Relaxed structures from a DFT study of gaseous AsH2(vinyl); name: vinylarsine

They can include metastable forms and fragments. An ion may have rearranged or come apart. Learned potentials proposed many of the starting structures.

The neutral form of AsH2(vinyl) (1 As, 2 C and 5 H atoms, singlet), relaxed in ωB97X-D3(BJ):
8
pbc="F F F"
As -1.274 0.557 -0.732
H -2.317 -0.452 -0.284
H -1.751 1.586 0.279
C 1.377 -0.333 -0.183
C 0.178 -0.145 0.351
H 2.206 -0.727 0.399
H 1.58 -0.102 -1.225
H 0 -0.385 1.395

The cation of AsH2(vinyl) (1 As, 2 C and 5 H atoms, charge +1, doublet), relaxed in ωB97X-D3(BJ):
8
pbc="F F F"
As -1.241 0.793 -0.218
H -1.693 -0.091 -1.336
H -2.326 0.908 0.804
C 1.203 -0.547 -0.23
C 0.351 0.176 0.515
H 2.125 -0.923 0.203
H 1.009 -0.802 -1.268
H 0.571 0.486 1.531
